Relaxed point defects in Nb2O5 (C2/c)

Each is one defect in a periodic cell, named by the atoms that it adds and removes. Nearby atoms may have rearranged, and its site needn't be the most stable one. Unless it was free, the lattice is the bulk crystal's, which may come from another functional.

One O vacancy (Nb32O79, charge +1, atomic moments summing to 0.9 μB), loosely relaxed in r2SCAN:
111
Lattice="0 -11.0368 0 11.0306 -5.5184 0.0142 -2.741 0 12.847" pbc="T T T"
O 8.943 -14.503 0.865
O 6.217 -11.732 0.868
O 8.943 -8.989 0.869
O 3.461 -8.921 0.877
O 6.084 -6.272 0.88
O 0.8 -6.164 0.89
O 3.406 -3.531 0.887
O 0.643 -0.708 0.855
O 3.403 -11.76 1.243
O 0.667 -3.441 1.242
Nb 10.141 -16.041 1.32
Nb 7.684 -13.012 1.335
O 9.033 -11.745 1.272
Nb 4.737 -10.444 1.341
O 6.141 -9.038 1.262
Nb 1.863 -7.798 1.307
Nb 7.44 -7.736 1.336
O 8.825 -6.253 1.288
Nb 4.971 -4.678 1.333
Nb 2.009 -2.094 1.342
Nb 10.367 -10.317 1.36
O 0.599 -9.031 1.435
O 6.226 -3.43 1.492
O 2.291 -7.446 3.123
O 4.568 -5.146 3.125
O 10.286 -15.994 3.221
O 7.645 -13.084 3.23
O 4.82 -10.438 3.225
O 10.328 -10.36 3.241
O 7.574 -7.692 3.222
O 2.038 -2.092 3.222
Nb 2.223 -7.765 5.045
O 6.309 -6.216 5.044
Nb 4.934 -5.036 5.05
O 3.575 -3.463 5.027
O 9.066 -14.527 5.124
Nb 7.726 -13.308 5.123
O 0.796 -11.767 5.124
O 6.307 -11.762 5.141
Nb -0.541 -10.542 5.094
Nb 4.976 -10.538 5.135
O 3.532 -9.013 5.076
O 9.06 -8.998 5.147
Nb 7.727 -7.774 5.128
O 0.77 -6.263 5.064
Nb -0.553 -5.023 5.133
Nb 2.213 -2.258 5.128
O 6.215 -14.536 5.539
O 0.726 -8.994 5.52
O 3.472 -11.764 5.6
O 8.981 -11.76 5.61
O 6.217 -8.991 5.603
O 3.465 -6.249 5.576
O 8.986 -6.247 5.602
O 0.728 -3.5 5.596
O -0.722 -10.332 7.246
O 2.039 -7.585 7.212
O 4.776 -4.834 7.205
O 7.532 -13.117 7.265
O 4.781 -10.338 7.279
O 7.534 -7.567 7.275
O -0.734 -4.827 7.274
O 2.034 -2.074 7.262
Nb 6.032 -14.347 7.726
O 4.696 -13.121 7.725
O 1.94 -10.351 7.73
Nb 0.543 -8.799 7.715
O -0.803 -7.586 7.691
Nb 3.288 -6.056 7.736
Nb 8.817 -6.038 7.75
O 1.935 -4.847 7.722
O 7.455 -4.838 7.732
O -0.816 -2.078 7.746
Nb 3.288 -11.566 7.752
Nb 8.792 -11.581 7.756
O 7.456 -10.354 7.759
Nb 6.05 -8.801 7.761
O 4.692 -7.595 7.753
Nb 0.532 -3.294 7.752
O 6.212 -14.432 9.633
O 3.442 -11.696 9.646
O 0.674 -8.891 9.622
O -2.051 -6.211 9.637
O 3.475 -6.104 9.638
O 0.756 -3.378 9.642
O -2.033 -0.597 9.637
O 6.223 -8.903 9.655
Nb 6.367 -14.353 11.524
Nb 3.609 -11.591 11.535
Nb 0.868 -8.84 11.513
Nb 6.375 -8.828 11.548
O 2.162 -7.552 11.521
Nb -1.908 -6.064 11.525
Nb 3.608 -6.083 11.533
O -0.635 -4.753 11.516
Nb 0.84 -3.309 11.537
Nb -1.902 -0.54 11.528
O 2.174 -13.102 11.634
O 7.699 -13.091 11.63
O 4.891 -10.295 11.568
O -0.661 -10.232 11.617
O 7.664 -7.537 11.578
O 4.86 -4.749 11.625
O 7.598 -15.86 12.028
O 4.887 -13.073 12.023
O 2.085 -10.341 11.996
O 7.635 -10.334 12.018
O 4.861 -7.56 12.016
O -0.629 -2.025 11.997
O -0.566 -7.491 12.091
O 2.056 -4.857 12.082

One Nb vacancy (Nb31O80, charge -4, atomic moments summing to 0.8 μB), loosely relaxed in r2SCAN:
111
Lattice="0 -11.0368 0 11.0306 -5.5184 0.0142 -2.741 0 12.847" pbc="T T T"
O 8.947 -14.508 0.832
O 6.24 -11.769 0.762
O 8.911 -9.021 0.848
O 3.374 -8.908 0.796
O 0.675 -6.195 0.833
O 3.465 -3.42 0.846
O 0.683 -0.653 0.843
O 6.176 -6.226 0.853
O 6.085 -9.044 1.067
Nb 10.166 -16.002 1.329
Nb 7.523 -13.068 1.295
O 8.952 -11.768 1.319
O 3.438 -11.685 1.257
Nb 10.404 -10.295 1.339
O 0.608 -8.954 1.308
Nb 7.333 -7.846 1.303
Nb 1.983 -7.724 1.32
O 8.904 -6.261 1.322
O 3.389 -6.167 1.32
Nb 4.752 -4.885 1.333
O 6.195 -3.487 1.284
O 0.631 -3.44 1.308
Nb 2.212 -1.891 1.331
O 10.339 -15.909 3.24
O 7.563 -13.187 3.232
O 4.924 -10.505 3.226
O 7.48 -7.76 3.224
O -0.674 -4.922 3.24
O 4.83 -4.858 3.243
O 2.076 -2.094 3.247
O 2.1 -7.654 3.254
Nb 4.955 -10.547 4.95
Nb 7.682 -13.246 5.093
Nb -0.575 -10.489 5.122
O 9.105 -8.97 5.124
Nb 2.211 -7.811 5.13
Nb 7.714 -7.796 5.107
O 6.27 -6.277 5.123
Nb -0.53 -5.019 5.123
Nb 4.956 -5.017 5.131
Nb 2.23 -2.202 5.124
O 9.073 -14.483 5.182
O 0.709 -11.795 5.165
O 3.588 -8.992 5.205
O 0.795 -6.264 5.174
O 3.539 -3.479 5.15
O 6.312 -11.824 5.28
O 6.255 -14.567 5.594
O 3.422 -11.724 5.614
O 8.973 -11.727 5.578
O 0.754 -9.046 5.599
O 6.258 -9.038 5.604
O 3.455 -6.244 5.606
O 8.945 -6.214 5.591
O 0.737 -3.492 5.604
O 7.586 -13.145 7.331
O -0.736 -10.347 7.311
O 2.06 -7.619 7.321
O 7.571 -7.608 7.258
O -0.715 -4.823 7.271
O 4.784 -4.834 7.277
O 2.033 -2.064 7.301
O 4.78 -10.334 7.426
O 4.719 -13.125 7.615
O -0.77 -7.572 7.585
Nb 6.058 -14.333 7.739
Nb 6.044 -8.857 7.732
O 4.765 -7.558 7.733
Nb 8.798 -6.074 7.745
Nb 0.552 -3.288 7.732
O -0.803 -2.074 7.736
Nb 3.324 -11.575 7.842
Nb 8.834 -11.606 7.751
O 7.504 -10.358 7.752
Nb 3.29 -6.079 7.753
O 7.441 -4.866 7.757
O 1.959 -4.839 7.754
O 1.937 -10.364 7.88
Nb 0.537 -8.827 7.868
O 6.173 -14.431 9.628
O 6.289 -8.874 9.635
O -1.986 -6.18 9.616
O 3.475 -6.169 9.642
O 8.95 -6.185 9.647
O 0.716 -3.397 9.631
O 3.583 -11.872 9.656
O 0.529 -8.731 9.7
Nb 6.353 -14.319 11.535
O 2.171 -13.087 11.547
O 7.665 -13.05 11.501
O 2.067 -10.353 11.491
O 4.91 -10.29 11.503
O -0.677 -10.231 11.521
Nb 6.379 -8.835 11.533
Nb -1.881 -6.074 11.53
Nb 3.611 -6.078 11.547
O 4.904 -4.794 11.532
O -0.649 -4.717 11.539
Nb 0.856 -3.3 11.53
Nb -1.912 -0.527 11.53
Nb 3.554 -11.521 11.634
O 2.132 -7.51 11.551
O 7.667 -7.54 11.609
Nb 0.912 -8.875 11.708
O 7.6 -15.858 12.009
O 4.897 -13.115 11.97
O 7.611 -10.328 11.998
O 4.87 -7.565 11.987
O -0.681 -7.507 11.997
O 2.1 -4.807 11.993
O -0.623 -2 11.98
